Relaxed surfaces of NbSi (Pnma)

Miller indices refer to the conventional cell with roughly a = 6.6 Å, b = 3.7 Å, c = 5.0 Å. A slab's termination, or an adsorbate's site, needn't be the most stable one. Unless it was free, the lattice is the bulk crystal's, which may come from another functional.

A (101) slab (12 Nb and 12 Si atoms), relaxed in r2SCAN:
24
Lattice="3.7569 0 0 0 8.2252 0 0 0 25.9507" pbc="T T F"
Si 2.818 6.267 7.464
Si 0.939 1.924 7.701
Nb 2.818 3.674 7.926
Nb 2.818 0.307 8.716
Nb 0.939 5.773 9.233
Nb 0.939 2.564 10.267
Si 2.818 4.383 10.347
Si 0.939 8.061 10.463
Si 2.818 1.111 11.302
Si 0.939 4.811 11.744
Nb 2.818 6.686 11.755
Nb 2.818 3.304 12.841
Nb 0.939 0.741 13.109
Nb 0.939 5.585 14.195
Si 2.818 7.46 14.207
Si 0.939 2.935 14.649
Si 2.818 4.209 15.488
Si 0.939 7.888 15.604
Nb 2.818 1.481 15.684
Nb 2.818 6.498 16.718
Nb 0.939 3.738 17.234
Nb 0.939 0.372 18.025
Si 2.818 2.122 18.25
Si 0.939 6.004 18.487

A (101) slab with H added as an adsorbate (1 H, 24 Nb and 24 Si atoms), relaxed in r2SCAN with the first 24 atoms held:
49
Lattice="7.5138 0 0 0 8.2252 0 0 0 25.9507" pbc="T T F"
Si 2.818 6.267 6.214
Si 6.575 6.267 6.214
Si 0.939 1.924 6.451
Si 4.696 1.924 6.451
Nb 2.818 3.674 6.676
Nb 6.575 3.674 6.676
Nb 2.818 0.307 7.466
Nb 6.575 0.307 7.466
Nb 0.939 5.773 7.983
Nb 4.696 5.773 7.983
Nb 0.939 2.564 9.017
Nb 4.696 2.564 9.017
Si 2.818 4.383 9.097
Si 6.575 4.383 9.097
Si 0.939 8.061 9.213
Si 4.696 8.061 9.213
Si 2.818 1.111 10.052
Si 6.575 1.111 10.052
Si 0.939 4.811 10.494
Si 4.696 4.811 10.494
Nb 2.818 6.686 10.505
Nb 6.575 6.686 10.505
Nb 2.818 3.304 11.591
Nb 6.575 3.304 11.591
Nb 0.939 0.73 11.866
Nb 4.696 0.747 11.853
Nb 0.941 5.581 12.939
Nb 4.695 5.575 12.956
Si 2.821 7.457 12.959
Si 6.571 7.455 12.959
Si 4.696 2.891 13.426
Si 0.939 2.953 13.358
Si 2.817 4.193 14.236
Si 6.575 4.194 14.235
Si 4.696 7.978 14.326
Si 0.939 7.8 14.383
Nb 2.718 1.475 14.452
Nb 6.674 1.476 14.452
Nb 2.917 6.478 15.452
Nb 6.476 6.477 15.453
Nb 0.939 3.728 16.005
Nb 4.695 3.709 15.979
Nb 4.696 0.345 16.775
Nb 0.94 0.393 16.782
Si 2.829 2.107 17.011
Si 6.563 2.105 17.009
Si 0.939 6.061 17.109
Si 4.696 5.957 17.279
H 0.941 4.619 17.824

A (101) slab with H added as an adsorbate (1 H, 24 Nb and 24 Si atoms), relaxed in r2SCAN with the first 24 atoms held:
49
Lattice="7.5138 0 0 0 8.2252 0 0 0 25.9507" pbc="T T F"
Si 2.818 6.267 6.214
Si 6.575 6.267 6.214
Si 0.939 1.924 6.451
Si 4.696 1.924 6.451
Nb 2.818 3.674 6.676
Nb 6.575 3.674 6.676
Nb 2.818 0.307 7.466
Nb 6.575 0.307 7.466
Nb 0.939 5.773 7.983
Nb 4.696 5.773 7.983
Nb 0.939 2.564 9.017
Nb 4.696 2.564 9.017
Si 2.818 4.383 9.097
Si 6.575 4.383 9.097
Si 0.939 8.061 9.213
Si 4.696 8.061 9.213
Si 2.818 1.111 10.052
Si 6.575 1.111 10.052
Si 0.939 4.811 10.494
Si 4.696 4.811 10.494
Nb 2.818 6.686 10.505
Nb 6.575 6.686 10.505
Nb 2.818 3.304 11.591
Nb 6.575 3.304 11.591
Nb 0.933 0.738 11.86
Nb 4.702 0.738 11.86
Nb 0.903 5.585 12.948
Nb 4.732 5.585 12.948
Si 2.818 7.446 12.951
Si 6.575 7.47 12.963
Si 0.943 2.934 13.395
Si 4.693 2.934 13.395
Si 2.818 4.223 14.211
Si 6.575 4.194 14.246
Nb 2.818 1.475 14.428
Nb 6.575 1.483 14.448
Si 0.938 7.886 14.354
Si 4.698 7.886 14.354
Nb 2.818 6.499 15.454
Nb 6.575 6.498 15.497
Nb 0.959 3.722 15.983
Nb 4.676 3.722 15.983
Nb 0.856 0.363 16.778
Nb 4.78 0.363 16.778
Si 2.818 2.077 16.986
Si 6.575 2.219 17.032
H 6.575 7.701 17.077
Si 1.02 5.953 17.249
Si 4.616 5.953 17.249
